Relaxed crystal structures

VO2F (Pnma), relaxed in r2SCAN+rVV10:
{"group": "Pnma", "cell": {"a": 12.562, "b": 3.555, "c": 4.209}, "sites": [["V", "4c", 0.0923, 0.25, 0.1108], ["O", "4c", 0.0927, 0.25, 0.484], ["O", "4c", 0.4373, 0.25, 0.5027], ["F", "4c", 0.2253, 0.25, 0.0047]]}

VO2F (Cc), relaxed in r2SCAN+rVV10:
{"group": "Cc", "cell": {"a": 8.698, "b": 4.859, "c": 5.283, "beta": 123.91}, "sites": [["V", "4a", 0, 0.2633, 0.938], ["O", "4a", 0.9462, 0.5493, 0.7443], ["O", "4a", 0.0511, 0.0533, 0.7565], ["F", "4a", 0.2499, 0.6331, 0.7506]]}

VO2F (Cc), no spin, relaxed in r2SCAN+rVV10:
{"group": "Cc", "cell": {"a": 8.698, "b": 4.859, "c": 5.283, "beta": 123.91}, "sites": [["V", "4a", 0, 0.2367, 0], ["O", "4a", 0.0511, 0.4468, 0.8185], ["O", "4a", 0.4462, 0.4507, 0.8062], ["F", "4a", 0.2499, 0.133, 0.3126]]}

VO2F (Cc), relaxed in r2SCAN+rVV10:
{"group": "Cc", "cell": {"a": 8.854, "b": 4.938, "c": 5.132, "beta": 123.59}, "sites": [["V", "4a", 0, 0.2409, 0.935], ["F", "4a", 0.9073, 0.5473, 0.6617], ["O", "4a", 0.0097, 0.0418, 0.6755], ["O", "4a", 0.2042, 0.6512, 0.6604]]}

RhVO4 (I41md), relaxed in r2SCAN+rVV10:
{"group": "I4_1md", "cell": {"a": 6.463, "c": 5.773}, "sites": [["V", "4a", 0, 0, 0.975], ["Rh", "4a", 0, 0, 0.4935], ["O", "8b", 0, 0.191, 0.2221], ["O", "8b", 0, 0.2012, 0.7607]]}

RhVO4 (Cc), no spin, relaxed in r2SCAN+rVV10:
{"group": "Cc", "cell": {"a": 5.79, "b": 9.254, "c": 5.357, "beta": 121.51}, "sites": [["Rh", "4a", 0, 0.1296, 0], ["V", "4a", 0.0438, 0.3709, 0.5417], ["O", "4a", 0.1272, 0.2822, 0.2915], ["O", "4a", 0.1695, 0.2211, 0.798], ["O", "4a", 0.3438, 0.4737, 0.7105], ["O", "4a", 0.3679, 0.0399, 0.1888]]}

VO2(OH) (Cc), relaxed in r2SCAN+rVV10:
{"group": "Cc", "cell": {"a": 9.058, "b": 4.909, "c": 5.265, "beta": 125.43}, "sites": [["V", "4a", 0, 0.2507, 0.935], ["O", "4a", 0.8946, 0.5197, 0.6155], ["O", "4a", 0.0272, 0.0103, 0.7241], ["O", "4a", 0.2016, 0.6245, 0.6529], ["H", "4a", 0.7615, 0.5155, 0.4782]]}

VO2F (Pna21), relaxed in r2SCAN+rVV10:
{"group": "Pna2_1", "cell": {"a": 5.128, "b": 4.954, "c": 7.405}, "sites": [["V", "4a", 0.9811, 0.0097, 0], ["O", "4a", 0.7119, 0.2077, 0.0071], ["O", "4a", 0.0114, 0.9068, 0.2044], ["F", "4a", 0.7981, 0.7023, 0.91]]}

AlVO2F4 (Pc), relaxed in r2SCAN+rVV10:
{"group": "Pc", "cell": {"a": 8.55, "b": 4.911, "c": 5.081, "beta": 124.16}, "sites": [["V", "2a", 0.995, 0.2434, 0.932], ["F", "2a", 0.9078, 0.5616, 0.6915], ["O", "2a", 0.0138, 0.0559, 0.6796], ["O", "2a", 0.2124, 0.6559, 0.6876], ["Al", "2a", 0.4734, 0.7505, 0.9447], ["F", "2a", 0.4204, 0.0352, 0.6767], ["F", "2a", 0.5125, 0.5365, 0.6977], ["F", "2a", 0.7143, 0.1574, 0.6848]]}

VO2F (Cc), no spin, relaxed in r2SCAN+rVV10:
{"group": "Cc", "cell": {"a": 9.275, "b": 4.961, "c": 5.152, "beta": 128}, "sites": [["V", "4a", 0, 0.2152, 0.935], ["F", "4a", 0.0166, 0.5545, 0.7935], ["O", "4a", 0.9231, 0.0457, 0.5871], ["O", "4a", 0.2149, 0.8504, 0.6753]]}

VO2F (P21), relaxed in r2SCAN+rVV10:
{"group": "P2_1", "cell": {"a": 5.1, "b": 5.093, "c": 3.831, "beta": 91.77}, "sites": [["V", "2a", 0.2315, 0.25, 0.0784], ["O", "2a", 0.044, 0.9805, 0.0157], ["O", "2a", 0.2594, 0.276, 0.4944], ["F", "2a", 0.4459, 0.5857, 0.0001]]}
